Relaxed point defects in Nb4N3 (I4/mmm)

Each is one defect in a periodic cell, named by the atoms that it adds and removes. Nearby atoms may have rearranged, and its site needn't be the most stable one. Unless it was free, the lattice is the bulk crystal's, which may come from another functional.

Re in place of one Nb atom (N30Nb39Re), relaxed in r2SCAN:
70
Lattice="-4.3971 0 8.6096 -8.7942 4.3971 0 -6.5956 -6.5956 -4.3048" pbc="T T T"
Nb -10.979 -4.392 -4.289
Nb -8.792 -4.39 -2.253
Nb -13.179 0 -2.257
Nb -6.593 -2.2 -2.156
N -10.987 -4.4 -2.119
N -6.589 -4.399 -2.089
Nb -15.385 -2.203 -2.143
N -13.187 -2.191 -2.132
Nb -10.987 -2.194 -2.088
N -8.789 -2.202 -2.133
N -10.991 0.011 -2.147
Nb -10.993 -4.396 0.026
N -8.782 -4.395 -0.026
Nb -6.592 -4.393 0.04
Nb -17.584 -2.196 0.018
Nb -13.189 -2.196 0.016
Nb -8.792 -2.198 0.015
Nb -4.393 -2.196 0.009
N -13.191 0.005 -0.026
Nb -10.987 -0.001 0.016
N -8.786 0.017 -0.016
Nb -6.586 0.009 0.011
N -4.387 0.002 -0.015
Nb -2.183 0.022 0.012
Nb -8.784 2.197 0.006
Nb -10.991 -2.198 2.01
Nb -10.992 2.217 2.047
Nb -6.596 2.209 2.047
Nb -15.386 -2.206 2.054
Nb -6.594 -2.183 2.053
Nb -13.154 -4.386 2.222
Nb -8.834 -4.395 2.205
N -17.586 -2.193 2.178
N -13.186 -2.201 2.177
N -8.795 -2.199 2.175
N -4.395 -2.209 2.164
N -15.398 0.004 2.163
Nb -13.179 -0.012 2.207
N -10.985 0.008 2.171
Nb -8.787 -0.005 2.221
N -6.586 0.013 2.168
Nb -4.385 -0.01 2.221
N -2.188 0.015 2.171
N -8.792 2.199 2.166
N -10.992 -4.4 2.29
N -10.988 -6.538 4.26
Nb -17.6 -2.178 4.323
N -15.387 -2.197 4.29
Nb -13.175 -2.215 4.321
N -10.992 -2.248 4.252
Nb -8.805 -2.216 4.322
N -6.602 -2.199 4.288
Nb -15.403 -0.001 4.298
Nb -10.986 0.008 4.313
Nb -6.594 0.002 4.319
Nb -13.19 2.204 4.317
N -10.99 2.186 4.288
Nb -8.788 2.196 4.321
N -6.596 2.202 4.29
Re -10.994 -4.391 4.42
Nb -4.393 -0.006 6.32
Nb -13.189 -0.01 6.355
Nb -8.788 -0.01 6.352
N -8.796 -2.206 6.474
Nb -6.597 -2.183 6.521
N -10.988 0 6.469
N -6.589 0.014 6.478
N -13.193 2.191 6.471
Nb -10.992 2.21 6.522
N -8.78 2.191 6.477

Re in place of one N atom (N29Nb40Re), relaxed in r2SCAN:
70
Lattice="-4.3971 0 8.6096 -8.7942 4.3971 0 -6.5956 -6.5956 -4.3048" pbc="T T T"
Nb -13.246 -0.058 -2.305
Nb -15.36 -2.178 -2.223
N -10.983 -4.432 -2.136
Nb -8.826 -4.394 -2.076
N -8.781 -2.181 -2.086
N -11.022 -0.016 -2.134
N -6.63 -4.36 -2.006
N -13.15 -2.252 -2.034
Nb -10.934 -2.213 -2.01
Nb -6.599 -2.128 -2.032
Nb -11.005 -4.391 0.015
Nb -4.401 -2.211 -0.012
N -13.195 -0.005 -0.049
Nb -11.002 -0.012 0
N -8.784 0.004 -0.005
Nb -6.586 0.029 -0.023
N -4.387 -0.027 0.009
Nb -2.197 -0.024 -0.032
Nb -4.293 2.113 0.007
Nb -8.807 2.194 -0.043
N -8.794 -4.401 0.113
Nb -6.608 -4.418 0.085
Nb -13.195 -2.193 0.062
Nb -8.822 -2.204 0.062
Nb -10.968 2.227 2.023
Nb -15.413 -2.209 2.093
Nb -10.992 -2.195 2.056
Nb -6.612 -2.21 2.064
N -4.393 -2.224 2.092
N -6.602 -0.036 2.086
N -8.78 2.23 2.145
Nb -13.143 -4.38 2.204
N -13.2 -2.199 2.214
N -8.803 -2.196 2.194
N -15.398 -0.011 2.215
Nb -13.193 -0.018 2.183
N -11.003 0.016 2.154
Nb -8.815 0.015 2.195
N -2.169 0.018 2.154
Nb -6.583 2.128 2.16
N -10.988 -4.469 2.268
Nb -8.811 -4.414 2.312
N -17.688 -2.196 2.267
Nb -4.388 -0.026 2.257
Re -10.526 -6.105 3.786
Nb -6.721 -0.003 4.201
Nb -13.198 2.104 4.188
N -10.993 2.233 4.246
N -15.211 -2.221 4.326
Nb -8.806 -2.202 4.327
N -6.629 -2.237 4.274
Nb -13.186 -2.098 4.342
N -10.964 -1.989 4.284
Nb -15.393 -0.005 4.339
Nb -10.983 0.073 4.298
Nb -8.795 2.19 4.33
N -6.624 2.206 4.331
Nb -10.983 4.378 4.323
Nb -17.238 -2.519 4.526
Nb -11.261 -4.024 4.57
Nb -4.63 -0.237 5.947
Nb -13.2 0.006 6.395
N -11.002 0.045 6.444
Nb -8.803 -0.015 6.372
N -6.681 0.011 6.389
N -13.178 2.123 6.379
N -8.802 -2.233 6.465
Nb -6.603 -2.2 6.524
Nb -10.971 2.229 6.496
N -8.763 2.183 6.476
